Relaxed point defects in MgAl4Li2Te8 (C2)

Each is one defect in a periodic cell, named by the atoms that it adds and removes. Nearby atoms may have rearranged, and its site needn't be the most stable one. Unless it was free, the lattice is the bulk crystal's, which may come from another functional.

One Te vacancy (Al16Li8Mg4Te31, charge +2), relaxed in r2SCAN+rVV10:
59
Lattice="-8.8953 0 8.8861 -8.9034 0 -8.8787 -0.0041 -11.73 -8.8824" pbc="T T T"
Al -8.916 -11.548 -13.387
Te -11.24 -10.436 -13.432
Te -6.606 -10.417 -13.193
Li -11.041 -8.728 -11.339
Al -6.797 -8.812 -11.154
Te -8.811 -7.191 -11.197
Te -6.593 -10.207 -8.91
Te -2.399 -10.187 -8.859
Te -15.589 -10.124 -8.879
Te -11.253 -10.133 -8.894
Al -8.877 -5.972 -8.914
Mg -4.488 -5.931 -8.914
Te -10.989 -4.326 -8.925
Te -6.752 -4.293 -8.889
Al -13.436 -11.355 -8.228
Al -2.18 -8.817 -6.598
Al -10.973 -8.714 -6.604
Te -13.279 -7.384 -6.576
Te -8.899 -7.193 -6.622
Li -11.234 -2.856 -6.608
Al -6.638 -2.944 -6.608
Te -8.848 -1.504 -6.552
Li -6.733 -8.869 -6.473
Te -4.411 -7.373 -6.543
Li -15.697 -8.739 -6.432
Te -11.174 -10.369 -4.619
Te -15.64 -4.533 -4.588
Te -6.78 -4.531 -4.571
Al -4.468 -5.703 -4.464
Te -11.076 -4.602 -4.519
Al -8.882 -11.564 -4.449
Al -13.402 -5.802 -4.438
Te -6.528 -10.482 -4.253
Te -2.167 -4.534 -4.329
Li -11.023 -8.838 -2.379
Te -13.41 -7.432 -2.361
Te -4.507 -7.344 -2.358
Al -10.592 -3.429 -2.375
Li -15.681 -2.976 -2.421
Li -6.552 -2.927 -2.377
Al -6.73 -8.755 -2.331
Te -8.821 -7.232 -2.268
Al -2.353 -2.932 -2.294
Te -8.962 -1.459 -2.349
Te -4.377 -1.322 -2.317
Mg -4.437 -5.825 -0.02
Te -10.989 -4.418 -0.038
Te -6.814 -4.356 0.007
Al -4.484 -0.137 -0.016
Mg -0.098 -0.014 -0.006
Al -8.84 -6.096 0.063
Mg -8.913 -0.011 0.067
Al -6.566 -2.944 2.238
Te -4.551 -1.335 2.284
Te -9.027 -7.215 2.38
Li -11.115 -2.953 2.363
Te -8.816 -1.525 2.365
Te -13.393 -1.443 2.38
Te -9.016 -1.476 6.526

One Te vacancy (Al16Li8Mg4Te31, charge -2), relaxed in r2SCAN+rVV10:
59
Lattice="-8.8953 0 8.8861 -8.9034 0 -8.8787 -0.0041 -11.73 -8.8824" pbc="T T T"
Te -11.201 -10.37 -13.412
Al -8.925 -11.637 -13.273
Te -6.619 -10.429 -13.16
Te -8.806 -7.211 -11.216
Li -11.028 -8.833 -11.139
Al -6.758 -8.802 -11.141
Te -11.412 -10.399 -8.905
Te -6.592 -10.258 -8.91
Al -8.812 -5.965 -8.941
Mg -13.342 -5.863 -8.879
Te -10.971 -4.358 -8.908
Te -6.749 -4.234 -8.911
Te -2.359 -10.177 -8.845
Te -15.513 -10.13 -8.789
Al -11.044 -8.897 -6.766
Te -8.948 -7.318 -6.732
Al -2.139 -8.773 -6.577
Te -13.29 -7.42 -6.571
Al -6.55 -2.92 -6.576
Li -6.718 -8.891 -6.474
Te -4.401 -7.357 -6.544
Li -11.166 -3.003 -6.472
Te -8.836 -1.502 -6.546
Li -15.697 -8.791 -6.441
Te -11.145 -10.352 -4.586
Te -6.787 -4.55 -4.554
Al -13.234 -5.718 -4.507
Al -8.884 -11.604 -4.414
Al -4.48 -5.714 -4.417
Te -10.909 -4.687 -4.374
Te -15.45 -4.333 -4.413
Te -2.18 -4.519 -4.303
Te -6.572 -10.433 -4.198
Al -11.804 -2.913 -2.452
Li -11.035 -8.752 -2.371
Li -6.724 -2.87 -2.36
Te -9.2 -1.582 -2.389
Te -4.53 -7.387 -2.334
Te -13.424 -7.348 -2.343
Al -2.285 -2.917 -2.256
Li -14.635 -2.434 -2.319
Te -4.368 -1.369 -2.273
Te -8.815 -7.179 -2.238
Al -6.809 -8.812 -2.143
Al -13.645 -0.58 -0.38
Te -10.98 -4.301 -0.055
Mg -8.998 -0.037 -0.092
Mg -8.875 -11.686 -0.009
Mg -13.303 -5.783 -0.004
Al -4.44 -0.129 0
Al -8.949 -5.97 0.069
Te -6.79 -4.338 0.068
Li -11.259 -2.93 2.344
Al -6.553 -2.911 2.299
Te -8.807 -1.495 2.34
Te -4.476 -1.352 2.287
Te -13.46 -1.319 2.284
Te -8.986 -7.181 2.373
Te -8.895 -1.547 6.548

One Te vacancy (Al16Li8Mg4Te31, charge +1, atomic moments summing to 0.3 μB), relaxed in r2SCAN+rVV10:
59
Lattice="-8.8953 0 8.8861 -8.9034 0 -8.8787 -0.0041 -11.73 -8.8824" pbc="T T T"
Al -8.914 -11.552 -13.394
Te -11.233 -10.416 -13.411
Te -6.61 -10.406 -13.182
Li -11.026 -8.769 -11.245
Te -8.812 -7.173 -11.206
Al -6.801 -8.796 -11.149
Te -15.489 -10.191 -8.877
Te -11.308 -10.234 -8.902
Te -6.579 -10.194 -8.902
Al -8.881 -5.968 -8.917
Mg -4.499 -5.898 -8.9
Te -10.999 -4.325 -8.916
Te -6.769 -4.272 -8.887
Mg -8.937 -11.689 -8.82
Te -2.385 -10.18 -8.841
Al -11.039 -8.799 -6.666
Al -2.173 -8.803 -6.579
Te -13.303 -7.381 -6.565
Te -8.964 -7.233 -6.649
Li -11.216 -2.854 -6.592
Al -6.578 -2.924 -6.591
Te -8.835 -1.502 -6.561
Li -15.681 -8.794 -6.486
Li -6.747 -8.847 -6.463
Te -4.408 -7.362 -6.534
Te -11.18 -10.367 -4.6
Te -6.793 -4.538 -4.57
Te -11.069 -4.582 -4.475
Te -15.603 -4.442 -4.499
Al -8.896 -11.572 -4.444
Al -13.397 -5.786 -4.439
Al -4.483 -5.708 -4.432
Te -6.554 -10.47 -4.254
Te -2.181 -4.526 -4.313
Li -11.022 -8.823 -2.368
Li -6.554 -2.945 -2.366
Li -15.469 -2.758 -2.359
Al -6.756 -8.814 -2.256
Te -13.41 -7.41 -2.348
Te -4.521 -7.373 -2.349
Te -8.813 -7.226 -2.259
Al -10.67 -3.342 -2.335
Al -2.34 -2.923 -2.279
Te -8.945 -1.449 -2.342
Te -4.376 -1.323 -2.305
Mg -8.934 -11.689 -0.008
Mg -4.44 -5.847 -0.019
Te -10.998 -4.387 -0.004
Te -6.811 -4.355 0.043
Al -13.418 -0.192 -0.014
Al -4.472 -0.124 -0.009
Al -8.853 -6.083 0.065
Al -6.578 -2.922 2.267
Te -13.441 -1.327 2.337
Te -4.545 -1.328 2.288
Te -9.003 -7.217 2.383
Li -11.223 -2.891 2.407
Te -8.836 -1.518 2.356
Te -8.996 -1.482 6.54

One Te vacancy (Al16Li8Mg4Te31, charge -1, atomic moments summing to 0.4 μB), relaxed in r2SCAN+rVV10:
59
Lattice="-8.8953 0 8.8861 -8.9034 0 -8.8787 -0.0041 -11.73 -8.8824" pbc="T T T"
Te -11.223 -10.382 -13.421
Al -8.943 -11.619 -13.288
Te -6.632 -10.438 -13.177
Li -11.036 -8.807 -11.193
Al -6.765 -8.809 -11.157
Te -8.81 -7.218 -11.21
Mg -8.922 -11.719 -8.921
Te -15.392 -10.296 -8.916
Te -11.33 -10.341 -8.913
Te -6.551 -10.22 -8.907
Te -2.343 -10.19 -8.854
Al -8.854 -5.971 -8.937
Te -10.991 -4.35 -8.899
Te -6.765 -4.253 -8.923
Al -11.069 -8.859 -6.712
Te -8.996 -7.258 -6.681
Li -15.663 -8.885 -6.551
Al -2.145 -8.788 -6.592
Al -6.558 -2.928 -6.611
Li -6.757 -8.844 -6.481
Te -13.308 -7.382 -6.542
Te -4.402 -7.368 -6.531
Li -11.181 -2.981 -6.474
Te -8.833 -1.508 -6.539
Te -11.176 -10.371 -4.585
Te -6.78 -4.526 -4.566
Al -8.899 -11.6 -4.429
Al -13.318 -5.696 -4.448
Al -4.482 -5.715 -4.417
Te -15.54 -4.336 -4.409
Te -6.578 -10.447 -4.263
Te -2.167 -4.552 -4.29
Te -11.079 -4.466 -4.204
Li -11.037 -8.772 -2.377
Li -6.689 -2.892 -2.351
Li -14.826 -2.474 -2.36
Te -13.427 -7.365 -2.343
Te -4.539 -7.39 -2.337
Te -8.807 -7.21 -2.274
Al -2.293 -2.932 -2.26
Te -9.162 -1.534 -2.339
Te -4.366 -1.37 -2.294
Al -6.79 -8.847 -2.198
Al -11.673 -2.742 -2.17
Al -13.332 -0.583 -0.394
Mg -8.869 -11.701 -0.007
Al -8.93 -5.999 0.025
Mg -4.452 -5.863 -0.004
Mg -13.338 -5.829 0.01
Te -11.004 -4.335 0.007
Al -4.43 -0.133 -0.015
Te -6.805 -4.344 0.069
Te -13.417 -1.359 2.187
Te -8.955 -7.239 2.316
Al -6.574 -2.91 2.298
Te -8.828 -1.499 2.336
Te -4.493 -1.36 2.268
Li -11.222 -2.96 2.395
Te -8.919 -1.533 6.54

One Mg vacancy (Al16Li8Mg3Te32, charge -2), relaxed in r2SCAN+rVV10:
59
Lattice="-8.8953 0 8.8861 -8.9034 0 -8.8787 -0.0041 -11.73 -8.8824" pbc="T T T"
Al -8.903 -11.641 -13.398
Te -11.178 -10.376 -13.429
Te -6.625 -10.385 -13.184
Li -11.044 -8.782 -11.242
Te -8.815 -7.208 -11.156
Al -6.769 -8.802 -11.142
Mg -8.901 -11.714 -8.887
Te -15.59 -10.34 -8.923
Te -11.26 -10.208 -8.858
Te -6.545 -10.206 -8.899
Al -8.905 -5.966 -8.876
Mg -4.476 -5.855 -8.873
Te -11.004 -4.311 -8.92
Te -2.212 -10.352 -8.827
Te -6.808 -4.316 -8.835
Al -2.14 -8.885 -6.688
Te -8.793 -1.355 -6.682
Li -15.68 -8.883 -6.601
Al -11.038 -8.802 -6.615
Te -8.991 -7.209 -6.596
Al -6.656 -2.837 -6.587
Li -6.758 -8.786 -6.511
Te -13.301 -7.381 -6.544
Te -4.37 -7.383 -6.542
Li -11.091 -2.842 -6.523
Te -11.184 -10.377 -4.567
Te -6.741 -4.506 -4.575
Te -15.64 -4.502 -4.549
Al -8.909 -11.642 -4.366
Al -13.353 -5.718 -4.439
Al -4.455 -5.715 -4.445
Te -6.631 -10.382 -4.324
Te -11.065 -4.506 -4.321
Te -2.164 -4.514 -4.306
Li -11.012 -8.884 -2.26
Te -13.399 -7.383 -2.337
Te -4.534 -7.38 -2.349
Te -8.801 -7.244 -2.29
Al -11.228 -2.923 -2.26
Li -6.6 -2.947 -2.35
Li -15.607 -2.846 -2.342
Al -2.254 -2.842 -2.296
Te -8.975 -1.508 -2.343
Te -13.283 -1.363 -2.269
Te -4.398 -1.37 -2.262
Al -6.764 -8.883 -2.19
Al -8.9 -6.056 0.004
Mg -4.426 -5.857 -0.016
Te -10.995 -4.366 -0.03
Te -6.804 -4.37 0.038
Al -13.434 -0.082 0.004
Al -4.365 -0.086 0.005
Te -8.998 -7.248 2.297
Al -6.574 -2.923 2.265
Te -8.823 -1.502 2.338
Te -13.405 -1.367 2.271
Te -4.518 -1.364 2.279
Li -11.194 -2.943 2.36
Te -9.012 -1.364 6.673

One Mg vacancy (Al16Li8Mg3Te32, charge -1, atomic moments summing to 0.6 μB), relaxed in r2SCAN+rVV10:
59
Lattice="-8.8953 0 8.8861 -8.9034 0 -8.8787 -0.0041 -11.73 -8.8824" pbc="T T T"
Al -8.897 -11.651 -13.392
Te -11.169 -10.369 -13.414
Te -6.623 -10.389 -13.183
Li -11.049 -8.768 -11.233
Te -8.807 -7.196 -11.168
Al -6.764 -8.802 -11.14
Mg -8.901 -11.713 -8.891
Te -15.599 -10.356 -8.929
Te -11.264 -10.204 -8.866
Te -6.547 -10.202 -8.896
Al -8.907 -5.967 -8.875
Mg -4.474 -5.855 -8.877
Te -11.003 -4.31 -8.911
Te -2.194 -10.357 -8.824
Te -6.802 -4.312 -8.836
Al -2.155 -8.882 -6.679
Te -8.785 -1.343 -6.695
Li -15.683 -8.894 -6.595
Al -11.052 -8.796 -6.625
Te -13.315 -7.384 -6.552
Te -8.994 -7.207 -6.589
Al -6.657 -2.837 -6.589
Li -6.76 -8.783 -6.515
Te -4.374 -7.377 -6.541
Li -11.09 -2.838 -6.526
Te -11.172 -10.369 -4.566
Te -6.74 -4.499 -4.567
Te -15.639 -4.498 -4.546
Al -8.902 -11.655 -4.377
Al -13.348 -5.728 -4.442
Al -4.453 -5.723 -4.438
Te -6.63 -10.388 -4.333
Te -11.062 -4.507 -4.331
Te -2.159 -4.518 -4.29
Te -13.398 -7.382 -2.339
Te -4.541 -7.386 -2.34
Te -8.806 -7.243 -2.303
Al -11.223 -2.932 -2.265
Li -6.605 -2.94 -2.341
Li -15.608 -2.841 -2.33
Al -2.259 -2.846 -2.278
Te -8.975 -1.511 -2.345
Te -13.277 -1.363 -2.28
Te -4.392 -1.354 -2.276
Li -11.026 -8.885 -2.248
Al -6.773 -8.888 -2.204
Al -8.905 -6.052 -0.001
Mg -4.427 -5.851 -0.015
Te -10.997 -4.365 -0.03
Te -6.804 -4.364 0.036
Al -13.428 -0.096 0.004
Al -4.374 -0.077 0.004
Te -8.991 -7.252 2.295
Al -6.582 -2.919 2.262
Te -8.833 -1.509 2.332
Te -13.391 -1.367 2.282
Te -4.514 -1.361 2.279
Li -11.191 -2.96 2.364
Te -9.006 -1.362 6.676

One Al vacancy (Al15Li8Mg4Te32, charge -3), relaxed in r2SCAN+rVV10:
59
Lattice="-8.8953 0 8.8861 -8.9034 0 -8.8787 -0.0041 -11.73 -8.8824" pbc="T T T"
Te -11.26 -10.482 -13.401
Al -8.942 -11.608 -13.268
Te -6.638 -10.408 -13.181
Li -11.041 -8.798 -11.27
Al -6.763 -8.783 -11.156
Te -8.815 -7.193 -11.188
Te -11.243 -10.211 -8.852
Te -6.565 -10.212 -8.913
Te -15.445 -10.14 -8.946
Al -8.903 -6.02 -8.878
Te -11.016 -4.364 -8.921
Te -2.367 -10.148 -8.812
Te -6.786 -4.373 -8.838
Al -11.052 -8.783 -6.608
Te -8.994 -7.202 -6.572
Al -6.572 -2.928 -6.604
Te -8.817 -1.479 -6.554
Li -6.765 -8.806 -6.49
Li -15.807 -8.742 -6.496
Al -2.036 -8.75 -6.477
Te -13.301 -7.372 -6.549
Te -4.399 -7.396 -6.52
Li -11.2 -2.925 -6.525
Te -11.176 -10.397 -4.574
Te -15.607 -4.469 -4.575
Al -8.874 -11.603 -4.488
Te -6.736 -4.49 -4.542
Al -13.353 -5.717 -4.438
Al -4.452 -5.738 -4.443
Te -6.562 -10.471 -4.341
Te -11.096 -4.476 -4.294
Te -2.168 -4.491 -4.342
Li -10.89 -8.732 -2.376
Al -6.883 -8.729 -2.394
Te -4.511 -7.39 -2.363
Te -13.407 -7.376 -2.334
Li -15.501 -2.927 -2.34
Al -2.335 -2.928 -2.28
Te -8.997 -1.568 -2.33
Te -13.291 -1.345 -2.266
Te -4.388 -1.349 -2.285
Te -8.773 -7.164 -2.249
Li -6.581 -3.017 -2.193
Al -11.293 -3.014 -2.11
Te -10.887 -4.469 -0.051
Mg -8.899 -11.617 0.001
Mg -13.228 -5.804 0.034
Mg -4.563 -5.796 -0.032
Al -13.404 -0.11 0.001
Al -4.398 -0.112 0
Mg -8.899 -0.045 -0.002
Te -6.902 -4.459 0.074
Al -6.502 -2.999 2.128
Li -11.212 -3.006 2.201
Te -9.035 -7.194 2.282
Te -8.802 -1.555 2.333
Te -13.417 -1.346 2.288
Te -4.505 -1.33 2.277
Te -8.986 -1.482 6.556

One Al vacancy (Al15Li8Mg4Te32, charge -2, atomic moments summing to 0.5 μB), relaxed in r2SCAN+rVV10:
59
Lattice="-8.8953 0 8.8861 -8.9034 0 -8.8787 -0.0041 -11.73 -8.8824" pbc="T T T"
Te -11.18 -10.341 -13.447
Al -8.916 -11.583 -13.294
Te -6.624 -10.369 -13.204
Li -11.073 -8.786 -11.214
Te -8.827 -7.227 -11.165
Al -6.759 -8.798 -11.139
Te -15.41 -10.236 -8.881
Te -6.567 -10.25 -8.917
Te -2.404 -10.249 -8.874
Al -8.905 -5.994 -8.881
Te -11.006 -4.339 -8.922
Te -11.245 -10.247 -8.842
Te -6.802 -4.344 -8.836
Al -11.055 -8.79 -6.622
Al -2.06 -8.776 -6.649
Te -13.289 -7.358 -6.563
Te -4.364 -7.371 -6.555
Te -8.981 -7.227 -6.598
Al -6.596 -2.946 -6.579
Li -6.734 -8.794 -6.538
Li -15.731 -8.749 -6.52
Li -11.218 -2.94 -6.5
Te -8.836 -1.494 -6.537
Te -11.185 -10.361 -4.557
Te -15.635 -4.523 -4.572
Al -8.895 -11.579 -4.464
Te -6.752 -4.532 -4.52
Al -13.355 -5.73 -4.433
Al -4.456 -5.748 -4.44
Te -2.157 -4.537 -4.359
Te -6.63 -10.341 -4.298
Te -11.072 -4.531 -4.289
Li -15.475 -2.936 -2.361
Te -9 -1.538 -2.365
Li -10.969 -8.754 -2.345
Te -13.42 -7.367 -2.313
Te -4.547 -7.366 -2.323
Al -2.309 -2.945 -2.303
Te -4.372 -1.374 -2.313
Te -13.288 -1.301 -2.332
Al -6.857 -8.763 -2.228
Al -11.295 -2.974 -2.18
Li -6.579 -2.981 -2.226
Te -8.82 -7.243 -1.733
Te -10.941 -4.358 -0.069
Mg -8.899 -11.674 0
Mg -13.247 -5.752 0.013
Mg -4.555 -5.741 -0.009
Al -13.362 -0.183 -0.005
Al -4.445 -0.196 0.004
Mg -8.901 -0.07 -0.002
Te -6.858 -4.336 0.089
Te -8.99 -7.257 1.737
Li -11.201 -2.983 2.235
Al -6.499 -2.96 2.203
Te -13.428 -1.376 2.302
Te -4.505 -1.298 2.344
Te -8.797 -1.527 2.367
Te -8.963 -1.497 6.538

One interstitial Te atom (Al16Li8Mg4Te33, charge -2), loosely relaxed in r2SCAN+rVV10:
61
Lattice="-8.8953 0 8.8861 -8.9034 0 -8.8787 -0.0041 -11.73 -8.8824" pbc="T T T"
Te -6.424 -10.564 -13.463
Te -10.995 -10.505 -13.45
Al -6.688 -8.952 -11.456
Te -8.733 -7.397 -11.521
Li -11.122 -8.775 -11.268
Te -6.421 -10.307 -9.288
Al -8.631 -6.337 -9.185
Te -10.592 -4.688 -9.188
Te -6.665 -4.519 -8.961
Mg -8.819 -11.618 -8.907
Te -2.362 -10.445 -8.897
Te -11.283 -10.216 -8.887
Mg -4.402 -6.09 -8.905
Mg -8.877 -0.124 -8.884
Te -15.516 -10.186 -8.775
Te -8.782 -7.487 -6.835
Li -6.627 -9.315 -6.673
Al -2.131 -8.983 -6.708
Al -11.027 -8.765 -6.664
Al -6.632 -3.094 -6.714
Te -13.206 -7.236 -6.602
Te -8.907 -1.728 -6.593
Li -15.583 -8.676 -6.489
Te -4.411 -7.599 -6.54
Li -11.933 -1.547 -5.269
Te -11.317 -10.357 -4.619
Te -6.759 -4.643 -4.637
Te -15.624 -4.379 -4.609
Al -4.473 -5.85 -4.483
Al -13.324 -5.581 -4.485
Te -2.167 -4.664 -4.484
Al -8.707 -0.023 -4.546
Al -9.027 -11.551 -4.417
Te -11.046 -4.341 -4.284
Te -6.891 -10.15 -4.015
Te -13.398 -7.378 -2.49
Al -2.229 -3.16 -2.365
Li -15.473 -2.945 -2.351
Li -11.087 -8.891 -2.335
Li -6.596 -3.12 -2.333
Te -4.303 -1.574 -2.328
Te -8.917 -1.531 -2.317
Te -13.275 -1.331 -2.291
Te -4.612 -7.264 -2.212
Te -9.021 -7.11 -2.232
Al -11.202 -2.928 -2.156
Al -6.936 -8.592 -2.005
Al -9.045 -5.915 0.049
Al -13.398 -0.095 -0.011
Mg -4.404 -5.456 0.07
Te -11.158 -4.315 0.091
Te -7.022 -4.307 0.124
Al -4.345 -0.652 0.168
Te -3.927 -3.042 1.456
Te -9.041 -7.321 2.235
Te -13.506 -1.457 2.196
Al -6.361 -2.584 2.336
Te -8.886 -1.424 2.34
Li -11.219 -2.861 2.409
Te -5.278 -0.077 2.556
Te -8.975 -1.566 6.475

One interstitial Te atom (Al16Li8Mg4Te33, charge -1, atomic moments summing to 0.6 μB), relaxed in r2SCAN+rVV10:
61
Lattice="-8.8953 0 8.8861 -8.9034 0 -8.8787 -0.0041 -11.73 -8.8824" pbc="T T T"
Al -8.729 -11.723 -13.418
Te -11.015 -10.475 -13.446
Te -6.446 -10.526 -13.404
Al -6.684 -8.928 -11.384
Te -8.729 -7.366 -11.421
Li -11.094 -8.774 -11.257
Te -6.456 -10.325 -9.198
Te -10.694 -4.64 -9.173
Al -8.667 -6.279 -9.09
Mg -8.869 -11.683 -8.901
Te -2.369 -10.403 -8.89
Te -11.277 -10.217 -8.889
Mg -4.42 -6.045 -8.897
Te -6.696 -4.473 -8.944
Mg -8.897 -0.13 -8.884
Te -15.52 -10.211 -8.823
Te -8.818 -7.416 -6.753
Li -6.663 -9.199 -6.668
Al -2.122 -8.946 -6.695
Al -11.02 -8.778 -6.662
Al -6.612 -3.055 -6.691
Te -13.205 -7.248 -6.606
Te -8.891 -1.701 -6.576
Li -15.573 -8.709 -6.517
Te -4.401 -7.574 -6.546
Li -11.851 -1.584 -5.149
Te -11.3 -10.373 -4.622
Te -6.754 -4.636 -4.638
Te -15.615 -4.444 -4.636
Al -9.026 -11.598 -4.455
Al -4.468 -5.838 -4.48
Al -13.312 -5.628 -4.473
Te -2.155 -4.668 -4.464
Te -11.052 -4.359 -4.306
Te -6.863 -10.201 -4.107
Te -13.383 -7.39 -2.453
Li -11.059 -8.886 -2.351
Li -6.589 -3.064 -2.394
Al -2.27 -3.106 -2.393
Li -15.488 -2.965 -2.387
Te -4.323 -1.505 -2.394
Te -8.933 -1.539 -2.334
Te -13.274 -1.366 -2.279
Te -4.594 -7.308 -2.246
Te -8.975 -7.124 -2.249
Al -11.201 -2.957 -2.163
Al -6.902 -8.637 -2.068
Al -9.013 -5.95 0.048
Mg -4.434 -5.539 0.033
Al -13.389 -0.107 -0.007
Te -11.119 -4.337 0.081
Te -6.971 -4.307 0.063
Al -4.395 -0.5 0.065
Te -3.811 -2.851 1.396
Te -13.494 -1.414 2.23
Te -9.01 -7.311 2.257
Al -6.43 -2.73 2.267
Te -8.917 -1.499 2.322
Li -11.259 -2.895 2.408
Te -5.248 -0.309 2.634
Te -8.98 -1.57 6.473

One interstitial Li atom (Al16Li9Mg4Te32, charge +1), relaxed in r2SCAN+rVV10:
61
Lattice="-8.8953 0 8.8861 -8.9034 0 -8.8787 -0.0041 -11.73 -8.8824" pbc="T T T"
Al -8.847 -11.599 -13.355
Te -11.064 -10.234 -13.441
Te -6.579 -10.383 -13.213
Al -6.761 -8.777 -11.179
Li -11.023 -8.691 -11.201
Te -8.793 -7.175 -11.2
Te -10.995 -4.325 -8.952
Mg -8.901 -11.709 -8.918
Te -15.458 -10.18 -8.94
Te -11.246 -10.187 -8.896
Te -6.558 -10.188 -8.929
Te -2.346 -10.185 -8.895
Al -8.901 -5.989 -8.903
Te -6.805 -4.331 -8.868
Al -2.136 -8.724 -6.697
Al -11.047 -8.775 -6.642
Li -6.777 -8.69 -6.628
Te -13.299 -7.361 -6.581
Te -4.386 -7.336 -6.579
Te -9.012 -7.177 -6.606
Li -11.129 -2.994 -6.551
Al -6.576 -2.911 -6.637
Te -8.832 -1.487 -6.577
Li -15.659 -8.797 -6.536
Te -11.24 -10.374 -4.603
Te -15.654 -4.537 -4.6
Te -6.755 -4.509 -4.6
Li -4.463 -11.694 -4.456
Al -8.973 -11.594 -4.474
Al -13.355 -5.726 -4.472
Al -4.45 -5.676 -4.478
Te -6.758 -10.224 -4.386
Te -11.054 -4.54 -4.335
Te -2.143 -4.514 -4.348
Li -11.021 -8.781 -2.404
Te -13.404 -7.367 -2.371
Te -4.516 -7.339 -2.381
Li -15.575 -3.002 -2.381
Li -6.579 -2.904 -2.412
Te -8.976 -1.497 -2.374
Al -6.771 -8.712 -2.255
Te -8.829 -7.165 -2.318
Al -11.181 -2.966 -2.291
Al -2.322 -2.916 -2.31
Te -4.367 -1.324 -2.35
Te -13.32 -1.478 -2.179
Al -4.448 -0.091 -0.083
Mg -8.896 -11.706 -0.037
Al -8.897 -5.976 -0.021
Mg -13.345 -5.829 -0.045
Mg -4.444 -5.827 -0.029
Te -10.994 -4.317 -0.028
Te -6.801 -4.317 -0.025
Al -13.347 -0.087 0.031
Te -4.481 -1.471 2.135
Al -6.619 -2.961 2.236
Te -8.962 -7.19 2.263
Te -8.825 -1.488 2.307
Te -13.432 -1.315 2.302
Li -11.217 -2.902 2.355
Te -8.965 -1.488 6.505

One interstitial Mg atom (Al16Li8Mg5Te32, charge +2), loosely relaxed in r2SCAN+rVV10:
61
Lattice="-8.8953 0 8.8861 -8.9034 0 -8.8787 -0.0041 -11.73 -8.8824" pbc="T T T"
Te -11.076 -10.23 -13.409
Al -8.864 -11.673 -13.34
Te -6.62 -10.426 -13.199
Al -6.801 -8.817 -11.166
Te -8.822 -7.205 -11.192
Li -11.059 -8.695 -11.147
Te -15.506 -10.208 -8.922
Te -11.279 -10.225 -8.885
Te -6.604 -10.224 -8.907
Te -2.384 -10.219 -8.873
Al -8.937 -6.029 -8.89
Te -11.028 -4.364 -8.945
Te -6.841 -4.372 -8.848
Al -2.189 -8.724 -6.708
Al -11.084 -8.814 -6.627
Li -6.82 -8.687 -6.649
Te -13.34 -7.412 -6.562
Te -4.432 -7.361 -6.555
Te -9.059 -7.207 -6.588
Al -6.615 -2.953 -6.622
Te -8.878 -1.529 -6.567
Li -15.708 -8.823 -6.503
Li -11.121 -3.078 -6.539
Te -11.273 -10.417 -4.589
Te -15.695 -4.594 -4.575
Te -6.799 -4.542 -4.581
Al -9.027 -11.663 -4.457
Al -13.392 -5.785 -4.454
Al -4.487 -5.687 -4.46
Te -6.818 -10.222 -4.385
Te -11.088 -4.597 -4.323
Te -2.172 -4.547 -4.332
Li -11.056 -8.823 -2.396
Te -13.438 -7.422 -2.356
Te -4.541 -7.36 -2.365
Li -15.652 -3.077 -2.36
Li -6.608 -2.939 -2.399
Te -9.015 -1.543 -2.356
Te -8.866 -7.198 -2.309
Al -11.191 -3.038 -2.281
Al -2.358 -2.954 -2.295
Te -4.4 -1.357 -2.332
Al -6.792 -8.713 -2.208
Te -13.37 -1.549 -2.143
Al -4.49 -0.095 -0.09
Al -8.94 -6.012 -0.008
Mg -13.385 -5.874 -0.04
Mg -4.474 -5.866 0
Te -11.038 -4.352 -0.004
Te -6.838 -4.361 -0.013
Mg -8.936 -0.02 -0.02
Mg -0.037 -0.011 -0.023
Al -13.39 -0.086 0.065
Te -4.503 -1.555 2.124
Te -9.006 -7.215 2.284
Al -6.684 -3.04 2.259
Te -8.853 -1.532 2.322
Te -13.475 -1.349 2.307
Li -11.258 -2.929 2.382
Mg -4.495 -0.01 4.428
Te -8.994 -1.527 6.527

One interstitial Mg atom (Al16Li8Mg5Te32, charge +1, atomic moments summing to 0.3 μB), relaxed in r2SCAN+rVV10:
61
Lattice="-8.8953 0 8.8861 -8.9034 0 -8.8787 -0.0041 -11.73 -8.8824" pbc="T T T"
Te -11.09 -10.212 -13.431
Al -8.885 -11.659 -13.343
Te -6.66 -10.374 -13.214
Te -8.832 -7.207 -11.161
Al -6.81 -8.823 -11.134
Li -11.059 -8.72 -11.129
Te -11.05 -4.314 -8.966
Mg -0.049 -11.726 -8.901
Te -15.473 -10.266 -8.911
Te -6.547 -10.296 -8.943
Te -11.271 -10.232 -8.858
Te -2.375 -10.206 -8.877
Al -8.942 -5.973 -8.889
Mg -4.499 -5.858 -8.916
Te -6.834 -4.32 -8.834
Li -6.815 -8.735 -6.703
Al -2.169 -8.705 -6.744
Li -15.705 -8.817 -6.554
Al -11.054 -8.782 -6.649
Te -13.331 -7.406 -6.571
Te -4.442 -7.376 -6.567
Te -9.025 -7.181 -6.601
Al -6.604 -2.95 -6.558
Te -8.88 -1.532 -6.558
Li -11.155 -3.062 -6.521
Te -11.23 -10.352 -4.585
Te -15.725 -4.646 -4.562
Te -6.83 -4.601 -4.57
Al -9.015 -11.654 -4.453
Al -13.404 -5.794 -4.45
Al -4.501 -5.719 -4.463
Te -6.816 -10.2 -4.377
Te -11.088 -4.628 -4.324
Te -2.169 -4.609 -4.348
Te -4.446 -1.372 -2.583
Li -11.039 -8.792 -2.361
Li -15.649 -3.056 -2.391
Li -6.635 -2.968 -2.405
Al -2.406 -2.948 -2.367
Te -9.036 -1.534 -2.362
Te -13.447 -7.418 -2.34
Te -4.537 -7.365 -2.343
Te -8.837 -7.199 -2.27
Al -11.224 -3.025 -2.314
Al -6.777 -8.741 -2.166
Te -13.383 -1.533 -2.189
Al -4.413 -0.234 -0.226
Al -8.929 -5.979 0.015
Mg -4.482 -5.84 0.005
Te -11.047 -4.329 -0.017
Te -6.835 -4.313 0.034
Mg -8.921 -0.008 -0.017
Al -13.341 -0.199 0.145
Te -4.512 -1.525 2.153
Te -8.986 -7.186 2.304
Al -6.656 -3.004 2.341
Te -8.859 -1.53 2.333
Li -11.272 -2.944 2.395
Te -13.48 -1.346 2.485
Mg -4.508 -0.019 4.412
Te -9.024 -1.525 6.524
